Relaxed point defects in Sr3SiO (Pnma)

Each is one defect in a periodic cell, named by the atoms that it adds and removes. Nearby atoms may have rearranged, and its site needn't be the most stable one. Unless it was free, the lattice is the bulk crystal's, which may come from another functional.

Cl in place of one O atom (ClO11Si12Sr36, charge +1), relaxed in r2SCAN+rVV10:
60
Lattice="-7.0991 0 7.1025 -7.0991 10.0459 0 -7.0991 -10.0459 -7.1025" pbc="T T T"
Sr -12.213 -4.729 -5.52
Sr -12.007 -0.412 -5.425
Sr -8.677 -4.595 -5.119
Sr -15.819 -0.437 -4.887
Sr -10.464 -7.497 -4.026
Sr -10.617 2.52 -3.977
Si -13.962 -2.56 -3.595
Si -6.918 -2.499 -3.563
Si -7.262 -7.547 -3.463
O -10.62 -5.023 -3.545
O -10.593 -0.015 -3.507
Sr -10.651 -2.534 -3.045
Sr -5.615 0.279 -2.057
Sr -12.614 -5.328 -1.995
Sr -5.541 -5.307 -2.002
Sr -12.629 0.304 -1.977
Sr -9.107 4.619 -1.573
Sr -9.074 -5.358 -1.546
Sr -16.225 0.31 -1.467
Sr -9.088 0.325 -1.535
Sr -14.273 -2.489 -0.462
Sr -7.187 7.304 -0.544
Sr -7.184 -2.517 -0.402
Si -10.833 2.501 -0.066
Si -10.849 -7.529 -0.032
O -7.095 -5.023 -0.002
O -14.185 -4.946 0.019
Si -17.57 -2.542 0.039
O -14.205 0.006 0.001
O -7.088 -0.006 -0.004
Si -3.726 2.541 -0.04
O -7.105 4.946 -0.022
Si -10.445 7.529 0.029
Si -10.462 -2.501 0.063
Sr -14.111 2.517 0.401
Sr -14.105 -7.305 0.54
Sr -7.024 2.49 0.458
Sr -12.206 -0.323 1.533
Sr -5.069 -0.31 1.466
Sr -12.219 5.358 1.548
Sr -12.185 -4.623 1.576
Sr -8.662 -0.304 1.975
Sr -15.751 5.303 1.994
Sr -8.679 5.325 1.99
Sr -15.678 -0.278 2.053
Sr -10.643 2.534 3.043
O -10.699 0.015 3.505
O -10.67 5.023 3.543
Si -14.033 7.548 3.463
O -3.547 0 3.55
Si -14.376 2.5 3.562
Si -7.333 2.56 3.593
O -17.743 5.023 3.551
Sr -10.678 -2.519 3.976
Sr -10.829 7.497 4.026
Sr -5.474 0.437 4.885
Sr -12.616 4.596 5.114
Sr -9.285 0.413 5.423
Sr -9.08 4.73 5.519
Cl -7.097 0 7.102

Cl in place of one O atom (ClO11Si12Sr36, charge +1), relaxed in HSE06:
60
Lattice="-7.0991 0 7.1025 -7.0991 10.0459 0 -7.0991 -10.0459 -7.1025" pbc="T T T"
Sr -12.204 -4.718 -5.525
Sr -12.002 -0.421 -5.432
Sr -8.671 -4.595 -5.11
Sr -15.816 -0.44 -4.876
Sr -10.465 -7.494 -4.033
Sr -10.619 2.522 -3.984
Si -13.949 -2.559 -3.604
Si -6.905 -2.505 -3.569
Si -7.269 -7.551 -3.46
O -10.621 -5.025 -3.544
O -10.597 -0.018 -3.513
Sr -10.655 -2.537 -3.042
Sr -5.62 0.281 -2.059
Sr -12.622 -5.334 -2.003
Sr -5.548 -5.308 -2.006
Sr -12.636 0.306 -1.983
Sr -9.114 4.616 -1.567
Sr -9.079 -5.369 -1.541
Sr -16.228 0.32 -1.457
Sr -9.096 0.328 -1.531
Sr -14.282 -2.494 -0.463
Sr -7.194 7.305 -0.547
Sr -7.193 -2.516 -0.406
Si -10.84 2.503 -0.071
Si -10.864 -7.53 -0.037
O -14.188 -4.953 0.02
O -7.096 -5.022 -0.002
Si -17.56 -2.544 0.039
O -14.201 0.004 0.002
O -7.09 -0.003 -0.004
Si -3.734 2.543 -0.042
O -7.103 4.954 -0.022
Si -10.43 7.529 0.034
Si -10.455 -2.502 0.069
Sr -14.101 2.517 0.404
Sr -14.099 -7.304 0.547
Sr -7.014 2.494 0.461
Sr -12.197 -0.328 1.53
Sr -5.065 -0.319 1.456
Sr -12.214 5.367 1.54
Sr -12.178 -4.618 1.568
Sr -8.657 -0.305 1.98
Sr -15.744 5.306 2
Sr -8.671 5.333 1.999
Sr -15.672 -0.282 2.055
Sr -10.639 2.537 3.04
O -10.695 0.018 3.511
O -10.67 5.025 3.543
Si -14.025 7.55 3.458
O -3.547 0 3.55
Si -14.389 2.505 3.568
Si -7.346 2.559 3.602
O -17.744 5.024 3.551
Sr -10.677 -2.521 3.982
Sr -10.829 7.494 4.031
Sr -5.477 0.44 4.873
Sr -12.622 4.594 5.107
Sr -9.291 0.421 5.43
Sr -9.089 4.718 5.525
Cl -7.097 0 7.101

Cl in place of one O atom (ClO11Si12Sr36, atomic moments summing to 0.2 μB), relaxed in HSE06:
60
Lattice="-7.0991 0 7.1025 -7.0991 10.0459 0 -7.0991 -10.0459 -7.1025" pbc="T T T"
Sr -12.219 -4.731 -5.508
Sr -12.012 -0.415 -5.419
Sr -8.684 -4.586 -5.122
Sr -15.83 -0.446 -4.89
Sr -10.46 -7.493 -4.026
Sr -10.617 2.522 -3.975
Si -13.969 -2.56 -3.593
Si -6.92 -2.501 -3.564
Si -7.259 -7.552 -3.454
O -10.624 -5.025 -3.541
O -10.599 -0.018 -3.508
O -10.648 5.022 -3.55
Sr -10.658 -2.538 -3.044
Sr -12.611 -5.34 -1.983
Sr -5.538 -5.313 -1.988
Sr -12.629 0.31 -1.968
Sr -5.613 0.281 -2.048
Sr -9.068 -5.36 -1.553
Sr -9.103 4.626 -1.582
Sr -16.221 0.306 -1.463
Sr -9.089 0.318 -1.537
Sr -14.256 -2.493 -0.451
Sr -7.164 7.304 -0.549
Sr -7.175 -2.517 -0.401
Si -10.825 2.505 -0.07
Si -10.849 -7.529 -0.037
O -14.191 -4.953 0.022
Si -17.58 -2.543 0.047
O -14.204 0.004 0.005
O -7.092 -0.005 -0.002
Si -3.718 2.54 -0.043
O -14.197 5.022 0.002
O -7.104 4.952 -0.021
Si -10.447 7.526 0.04
Cl -7.099 10.044 0.002
Si -10.474 -2.507 0.073
Sr -14.124 2.516 0.404
Sr -7.041 2.492 0.455
Sr -14.135 -7.305 0.551
Sr -12.208 -0.32 1.541
Sr -5.075 -0.309 1.467
Sr -12.194 -4.629 1.587
Sr -12.229 5.359 1.558
Sr -15.684 -0.285 2.05
Sr -8.667 -0.311 1.971
Sr -15.759 5.311 1.989
Sr -8.685 5.337 1.984
Sr -10.639 2.537 3.047
O -10.697 0.017 3.51
O -10.67 5.023 3.545
Si -14.039 7.55 3.458
Si -14.379 2.499 3.568
Si -7.329 2.558 3.596
O -10.648 10.044 3.553
Sr -10.68 -2.523 3.977
Sr -10.837 7.493 4.029
Sr -5.466 0.445 4.892
Sr -12.611 4.585 5.124
Sr -9.285 0.411 5.422
Sr -9.078 4.73 5.513
